Relaxed structures: Pnnm Ti2Se(010) on Fm-3m Ac(111)

2 cells of Ti2Se(010) on 6 of Ac(111), with [001] along [1-21]; the film is strained by +2.5% and +1.0% in the plane and −1.2% along its normal. The learned potential PET-MAD placed the film on the substrate, for up to three pairs of terminations. DFT then relaxed up to 6 Å on each side of the interface, with the rest of the substrate held and the rest of the film rigid, and the same atoms of each slab alone.

The interface (24 Ac, 24 Se and 48 Ti atoms), relaxed in r2SCAN+rVV10:
96
Lattice="0 6.9286 0 -12.0007 0 0 0 0 38.4" pbc="T T F"
Ac -8.033 0.014 6.679
Ac -4.032 0.014 6.679
Ac -0.032 0.014 6.679
Ac -10.033 3.478 6.679
Ac -6.033 3.478 6.679
Ac -2.032 3.478 6.679
Ac -10.016 1.153 9.772
Ac -6.016 1.153 9.772
Ac -2.015 1.153 9.772
Ac -8.016 4.617 9.772
Ac -4.015 4.617 9.772
Ac -0.015 4.617 9.772
Ac -4.011 2.393 13.02
Ac -9.899 5.751 13.041
Ac -2.004 5.827 13.004
Ac -8.034 2.292 13.09
Ac -0.049 2.461 13.113
Ac -6.002 5.799 13.054
Ac -3.89 6.924 16.039
Ac -11.763 0.083 16.087
Ac -6.229 3.537 16.379
Ac -2.244 3.557 16.435
Ac -7.62 0.098 16.649
Ac -9.964 3.559 16.763
Ti -4.717 1.67 18.613
Se -0.282 1.858 18.59
Se -0.254 5.223 18.581
Ti -4.711 5.393 18.652
Ti -2.13 0.063 19.16
Ti -8.292 1.911 19.441
Ti -8.297 5.168 19.439
Ti -2.048 3.549 19.455
Se -6.394 0.073 19.708
Se -6.262 3.535 19.742
Ti -10.658 0.085 19.752
Ti -10.745 3.529 19.919
Se -3.323 1.763 20.704
Se -3.318 5.314 20.724
Ti -0.689 1.792 21.266
Ti -0.688 5.286 21.265
Se -9.98 1.784 21.581
Se -9.985 5.292 21.575
Ti -8.069 0.071 21.677
Ti -5.719 1.811 21.715
Ti -8.079 3.538 21.697
Ti -5.721 5.262 21.715
Ti -2.799 3.534 22.536
Ti -2.785 0.079 22.57
Ti -11.303 0.077 23.069
Ti -11.281 3.541 23.081
Ti -5.992 0.07 23.898
Ti -8.409 1.801 23.865
Ti -5.992 3.534 23.898
Ti -8.409 5.266 23.865
Se -4.104 1.806 24.044
Se -4.104 5.271 24.044
Ti -1.394 1.802 24.349
Ti -1.394 5.266 24.349
Se -10.794 1.815 24.943
Se -10.794 5.28 24.943
Se -7.833 0.067 25.747
Se -7.833 3.531 25.747
Ti -3.293 0.077 25.752
Ti -3.293 3.541 25.752
Ti -5.948 1.806 26.218
Ti -5.948 5.27 26.218
Ti -11.948 0.073 26.54
Ti -11.948 3.538 26.54
Ti -9.298 1.802 26.988
Se -1.833 1.807 27.002
Ti -9.298 5.266 26.988
Se -1.833 5.271 27.002
Se -4.788 0.073 27.769
Se -4.788 3.537 27.769
Ti -7.383 0.07 28.378
Ti -7.383 3.535 28.378
Se -10.132 0.072 28.659
Se -10.132 3.536 28.659
Ti -2.43 0.075 28.888
Ti -0.021 1.804 28.891
Ti -2.43 3.54 28.888
Ti -0.021 5.269 28.891
Ti -5.313 1.805 29.626
Ti -5.313 5.269 29.626
Ti -8.814 1.801 30.168
Ti -8.814 5.265 30.168
Ti -11.62 0.074 30.964
Ti -2.021 1.806 30.996
Ti -11.62 3.538 30.964
Ti -2.021 5.27 30.996
Ti -6.824 0.067 31.169
Se -4.058 0.073 31.192
Ti -6.824 3.531 31.169
Se -4.058 3.537 31.192
Se -9.229 0.069 32.057
Se -9.229 3.533 32.057

The strained slab of Pnnm Ti2Se(010) alone (24 Se and 48 Ti atoms), relaxed in r2SCAN+rVV10:
72
Lattice="0 6.9286 0 -12.0007 0 0 0 0 26.88" pbc="T T F"
Se -0.223 1.752 6.677
Se -0.223 5.216 6.677
Ti -4.486 1.75 6.881
Ti -4.486 5.215 6.881
Ti -2.075 0.019 7.367
Ti -2.074 3.484 7.367
Se -6.281 0.018 7.694
Ti -8.301 1.751 7.66
Se -6.28 3.483 7.694
Ti -8.301 5.215 7.66
Ti -10.697 0.02 7.944
Ti -10.697 3.484 7.944
Se -3.171 1.752 8.896
Se -3.171 5.216 8.896
Ti -0.59 1.753 9.376
Ti -0.59 5.217 9.376
Se -9.917 1.752 9.707
Se -9.917 5.216 9.707
Ti -7.989 0.018 9.776
Ti -5.596 1.75 9.786
Ti -7.989 3.483 9.776
Ti -5.596 5.214 9.786
Ti -2.692 0.02 10.715
Ti -2.692 3.484 10.716
Ti -11.208 0.023 11.199
Ti -11.208 3.487 11.199
Ti -5.903 0.016 12.013
Ti -8.32 1.748 11.98
Ti -5.903 3.48 12.013
Ti -8.32 5.212 11.98
Se -4.015 1.753 12.159
Se -4.015 5.217 12.159
Ti -1.305 1.748 12.465
Ti -1.305 5.212 12.465
Se -10.705 1.762 13.059
Se -10.705 5.226 13.059
Se -7.745 0.013 13.863
Ti -3.204 0.023 13.867
Se -7.745 3.478 13.863
Ti -3.204 3.487 13.867
Ti -5.859 1.752 14.333
Ti -5.859 5.216 14.333
Ti -11.859 0.019 14.655
Ti -11.859 3.484 14.655
Ti -9.209 1.748 15.104
Se -1.744 1.753 15.117
Ti -9.209 5.213 15.104
Se -1.744 5.218 15.117
Se -4.699 0.019 15.885
Se -4.699 3.483 15.885
Ti -7.294 0.017 16.493
Ti -7.294 3.481 16.493
Se -10.043 0.018 16.774
Se -10.043 3.482 16.774
Ti -2.341 0.021 17.004
Ti -11.932 1.751 17.006
Ti -2.341 3.486 17.004
Ti -11.932 5.215 17.006
Ti -5.224 1.751 17.741
Ti -5.224 5.215 17.741
Ti -8.725 1.747 18.283
Ti -8.725 5.211 18.283
Ti -11.531 0.02 19.079
Ti -1.932 1.752 19.111
Ti -11.531 3.484 19.079
Ti -1.932 5.216 19.111
Ti -6.735 0.013 19.285
Se -3.969 0.019 19.308
Ti -6.735 3.477 19.285
Se -3.969 3.483 19.308
Se -9.14 0.015 20.172
Se -9.14 3.479 20.172

The interface (24 Ac, 24 Se and 48 Ti atoms), relaxed in r2SCAN+rVV10:
96
Lattice="0 6.9286 0 -12.0007 0 0 0 0 38.4" pbc="T T F"
Ac -8.033 0.014 6.821
Ac -4.032 0.014 6.821
Ac -0.032 0.014 6.821
Ac -10.033 3.478 6.821
Ac -6.033 3.478 6.821
Ac -2.032 3.478 6.821
Ac -10.016 1.153 9.914
Ac -6.016 1.153 9.914
Ac -2.015 1.153 9.914
Ac -8.016 4.617 9.914
Ac -4.015 4.617 9.914
Ac -0.015 4.617 9.914
Ac -0.149 2.28 13.102
Ac -8.039 2.416 13.164
Ac -10.028 5.686 13.163
Ac -2.099 5.857 13.208
Ac -4.059 2.328 13.327
Ac -6.071 5.819 13.271
Ac -10.133 1.051 16.107
Ac -0.11 4.544 16.298
Ac -6.231 1.146 16.403
Ac -3.878 4.573 16.662
Ac -2.276 1.064 16.821
Ac -8.127 4.566 16.756
Se -10.461 2.854 18.492
Se -10.472 6.196 18.504
Se -3.757 2.784 19.294
Ti -1.035 2.919 19.316
Ti -1.018 6.142 19.322
Se -3.728 6.26 19.311
Ti -5.748 1.031 19.497
Ti -5.859 4.536 19.467
Ti -8.07 2.679 19.62
Ti -8.096 6.363 19.61
Ti -11.042 1.058 20.331
Ti -10.974 4.516 20.362
Ti -2.474 1.055 20.907
Ti -2.557 4.516 20.942
Ti -5.455 2.784 21.634
Ti -5.448 6.249 21.648
Ti -7.843 1.054 21.719
Ti -7.815 4.514 21.682
Se -9.711 2.779 21.882
Se -9.708 6.251 21.883
Ti -0.467 2.782 22.159
Ti -0.467 6.253 22.161
Se -3.076 2.773 22.762
Se -3.072 6.259 22.765
Ti -10.585 1.049 23.564
Se -6.016 1.052 23.559
Ti -10.579 4.512 23.566
Se -6.024 4.516 23.557
Ti -7.91 2.784 24.025
Ti -7.91 6.248 24.025
Ti -1.914 1.05 24.344
Ti -1.914 4.514 24.344
Ti -4.571 2.783 24.806
Se -0.029 2.773 24.813
Ti -4.571 6.248 24.806
Se -0.029 6.237 24.813
Se -9.067 1.062 25.622
Se -9.067 4.527 25.622
Ti -6.462 1.056 26.211
Ti -6.462 4.52 26.211
Se -3.76 1.048 26.516
Se -3.76 4.512 26.516
Ti -11.454 1.046 26.698
Ti -1.871 2.778 26.663
Ti -11.454 4.51 26.698
Ti -1.871 6.242 26.663
Ti -8.532 2.789 27.466
Ti -8.532 6.254 27.466
Ti -5.095 2.782 27.975
Ti -5.095 6.246 27.975
Ti -2.159 1.048 28.879
Se -9.842 1.052 28.945
Ti -11.759 2.781 28.875
Se -9.842 4.516 28.945
Ti -2.159 4.512 28.879
Ti -11.759 6.246 28.875
Ti -7.161 1.057 29.291
Ti -7.161 4.521 29.291
Se -4.578 1.049 29.781
Se -4.578 4.513 29.781
Ti -9.054 2.786 30.685
Ti -9.054 6.25 30.685
Ti -11.494 1.053 30.948
Se -1.508 2.782 30.948
Ti -11.494 4.518 30.948
Se -1.508 6.247 30.948
Ti -5.775 2.78 31.246
Ti -5.775 6.245 31.246
Ti -3.335 1.052 31.822
Ti -3.335 4.516 31.822
Se -7.583 1.051 31.977
Se -7.583 4.515 31.977

The strained slab of Pnnm Ti2Se(010) alone (24 Se and 48 Ti atoms), relaxed in r2SCAN+rVV10:
72
Lattice="0 6.9286 0 -12.0007 0 0 0 0 26.88" pbc="T T F"
Se -10.879 2.465 6.672
Se -10.879 5.929 6.672
Se -4.047 2.466 7.519
Ti -1.274 2.47 7.538
Se -4.048 5.931 7.519
Ti -1.274 5.924 7.537
Ti -6.103 0.736 7.729
Ti -6.102 4.198 7.728
Ti -8.503 2.469 7.777
Ti -8.505 5.928 7.777
Ti -11.327 0.733 8.555
Ti -11.325 4.198 8.554
Ti -2.811 0.735 9.112
Ti -2.813 4.199 9.113
Ti -8.108 0.734 9.855
Ti -5.707 2.467 9.852
Ti -8.109 4.199 9.857
Ti -5.707 5.933 9.852
Se -10.007 2.465 10.078
Se -10.007 5.93 10.078
Ti -0.766 2.465 10.372
Ti -0.766 5.929 10.372
Se -3.348 2.466 10.966
Se -3.348 5.931 10.966
Ti -10.845 0.731 11.781
Se -6.309 0.737 11.752
Ti -10.845 4.196 11.781
Se -6.309 4.201 11.752
Ti -8.183 2.47 12.224
Ti -8.183 5.934 12.224
Ti -2.187 0.736 12.543
Ti -2.187 4.2 12.543
Ti -4.844 2.469 13.004
Se -0.302 2.459 13.012
Ti -4.844 5.933 13.004
Se -0.302 5.923 13.012
Se -9.34 0.748 13.821
Se -9.34 4.212 13.821
Ti -6.735 0.742 14.41
Ti -6.735 4.206 14.41
Se -4.033 0.733 14.714
Se -4.033 4.197 14.714
Ti -11.728 0.731 14.897
Ti -2.144 2.463 14.862
Ti -11.728 4.195 14.897
Ti -2.144 5.928 14.862
Ti -8.805 2.475 15.665
Ti -8.805 5.939 15.665
Ti -5.368 2.468 16.174
Ti -5.368 5.932 16.174
Se -10.115 0.737 17.144
Ti -2.432 0.733 17.078
Ti -0.031 2.467 17.073
Se -10.115 4.201 17.144
Ti -2.432 4.197 17.078
Ti -0.031 5.931 17.073
Ti -7.434 0.743 17.49
Ti -7.434 4.207 17.49
Se -4.851 0.734 17.98
Se -4.851 4.199 17.98
Ti -9.327 2.472 18.884
Ti -9.327 5.936 18.884
Ti -11.767 0.739 19.147
Se -1.781 2.468 19.146
Ti -11.767 4.203 19.147
Se -1.781 5.932 19.146
Ti -6.048 2.466 19.444
Ti -6.048 5.93 19.444
Ti -3.608 0.738 20.02
Ti -3.608 4.202 20.02
Se -7.856 0.736 20.176
Se -7.856 4.201 20.176

The interface (24 Ac, 24 Se and 48 Ti atoms), relaxed in r2SCAN+rVV10:
96
Lattice="0 6.9286 0 -12.0007 0 0 0 0 40.32" pbc="T T F"
Ac -8.033 0.014 7.038
Ac -4.032 0.014 7.038
Ac -0.032 0.014 7.038
Ac -10.033 3.478 7.038
Ac -6.033 3.478 7.038
Ac -2.032 3.478 7.038
Ac -10.016 1.153 10.131
Ac -6.016 1.153 10.131
Ac -2.015 1.153 10.131
Ac -8.016 4.617 10.131
Ac -4.015 4.617 10.131
Ac -0.015 4.617 10.131
Ac -4.018 2.279 13.234
Ac -2.02 5.926 13.204
Ac -11.967 2.124 13.267
Ac -6.099 5.394 13.574
Ac -10.062 5.501 13.668
Ac -8.085 2.039 13.967
Ac -1.699 3.676 16.007
Ac -4.431 0.255 16.233
Ac -11.768 0.435 16.67
Ac -10.12 3.782 17.749
Ac -6.36 4.156 17.807
Ac -7.741 0.615 18.298
Se -2.5 1.141 18.299
Se -3.238 4.626 18.368
Ti -1.209 3.131 19.187
Ti -1.232 6.038 19.194
Ti -4.321 6.581 19.584
Ti -4.166 2.597 19.658
Se -11.64 1.112 20.078
Se -11.539 4.606 20.351
Ti -2.301 1.109 21.005
Ti -2.378 4.596 21.025
Ti -7.065 2.77 21.139
Se -5.097 4.556 21.186
Ti -7.067 6.327 21.241
Ti -9.343 1.11 21.356
Se -5.093 1.099 21.422
Ti -9.235 4.577 21.38
Ti -0.21 2.824 22.141
Ti -0.228 6.332 22.152
Ti -3.729 2.836 22.785
Ti -3.742 6.282 22.781
Ti -6.667 4.554 23.437
Ti -6.667 1.105 23.511
Ti -9.024 2.83 23.471
Ti -9.024 6.298 23.483
Se -10.929 1.102 23.671
Se -10.923 4.565 23.697
Ti -1.661 1.101 23.995
Ti -1.649 4.561 23.998
Se -4.266 1.089 24.579
Se -4.266 4.554 24.579
Ti -11.769 2.83 25.393
Se -7.229 2.842 25.387
Ti -11.769 6.294 25.393
Se -7.229 6.306 25.387
Ti -9.111 1.099 25.859
Ti -9.111 4.563 25.859
Ti -3.114 2.833 26.178
Ti -3.114 6.297 26.178
Ti -5.771 1.1 26.64
Se -1.229 1.11 26.647
Ti -5.771 4.564 26.64
Se -1.229 4.574 26.647
Se -10.267 2.821 27.456
Se -10.267 6.285 27.456
Ti -7.661 2.829 28.022
Ti -7.661 6.294 28.022
Se -4.962 2.833 28.329
Se -4.962 6.297 28.329
Ti -3.066 1.101 28.502
Ti -0.665 2.833 28.51
Ti -3.066 4.566 28.502
Ti -0.665 6.297 28.51
Ti -9.747 1.092 29.285
Ti -9.747 4.556 29.285
Ti -6.236 1.098 29.872
Ti -6.236 4.562 29.872
Ti -3.393 2.835 30.544
Ti -3.393 6.3 30.544
Ti -1.102 1.097 30.623
Ti -1.102 4.562 30.623
Se -11.155 2.829 30.803
Se -11.155 6.293 30.803
Ti -8.337 2.825 31.023
Ti -8.337 6.289 31.023
Se -5.641 2.828 31.82
Se -5.641 6.292 31.82
Ti -10.085 1.095 32.334
Ti -10.085 4.56 32.334
Ti -7.26 1.097 32.795
Ti -7.26 4.561 32.795
Se -8.873 2.828 33.755
Se -8.873 6.292 33.755

The strained slab of Pnnm Ti2Se(010) alone (24 Se and 48 Ti atoms), relaxed in r2SCAN+rVV10:
72
Lattice="0 6.9286 0 -12.0007 0 0 0 0 28.8" pbc="T T F"
Se -2.862 0.974 6.618
Se -2.859 4.439 6.618
Ti -1.221 2.704 7.58
Ti -1.221 6.173 7.58
Ti -4.08 2.708 8.027
Ti -4.08 6.17 8.027
Se -11.597 0.975 8.561
Se -11.6 4.439 8.561
Ti -2.308 0.974 9.347
Ti -2.308 4.438 9.347
Se -5.055 0.975 9.635
Se -5.056 4.439 9.635
Ti -7.057 2.708 9.728
Ti -7.057 6.174 9.729
Ti -9.336 0.977 9.849
Ti -9.337 4.44 9.848
Ti -0.226 2.707 10.497
Ti -0.226 6.171 10.497
Ti -3.707 2.704 11.158
Ti -3.707 6.168 11.158
Ti -6.635 0.98 11.859
Ti -9.042 2.709 11.889
Ti -6.635 4.444 11.859
Ti -9.041 6.173 11.888
Se -10.951 0.976 12.056
Se -10.952 4.44 12.056
Ti -1.651 0.976 12.39
Ti -1.651 4.44 12.39
Se -4.253 0.967 12.962
Se -4.253 4.431 12.962
Ti -11.755 2.707 13.776
Se -7.215 2.719 13.771
Ti -11.755 6.172 13.776
Se -7.215 6.184 13.771
Ti -9.097 0.977 14.243
Ti -9.097 4.441 14.243
Ti -3.101 2.71 14.562
Ti -3.101 6.175 14.562
Ti -5.757 0.977 15.023
Se -1.216 0.987 15.031
Ti -5.757 4.441 15.023
Se -1.216 4.452 15.031
Se -10.254 2.698 15.84
Se -10.254 6.162 15.84
Ti -7.648 2.707 16.405
Ti -7.648 6.171 16.405
Se -4.949 2.71 16.712
Se -4.949 6.175 16.712
Ti -3.053 0.979 16.886
Ti -0.651 2.711 16.893
Ti -3.053 4.443 16.886
Ti -0.651 6.175 16.893
Ti -9.734 0.97 17.668
Ti -9.734 4.434 17.668
Ti -6.223 0.975 18.255
Ti -6.223 4.44 18.255
Ti -3.38 2.713 18.928
Ti -3.38 6.177 18.928
Ti -1.088 0.975 19.006
Ti -1.088 4.439 19.006
Se -11.141 2.706 19.187
Se -11.141 6.17 19.187
Ti -8.323 2.702 19.406
Ti -8.323 6.166 19.406
Se -5.628 2.705 20.203
Se -5.628 6.17 20.203
Ti -10.072 0.973 20.717
Ti -10.072 4.437 20.717
Ti -7.246 0.975 21.178
Ti -7.246 4.439 21.178
Se -8.859 2.705 22.138
Se -8.859 6.169 22.138
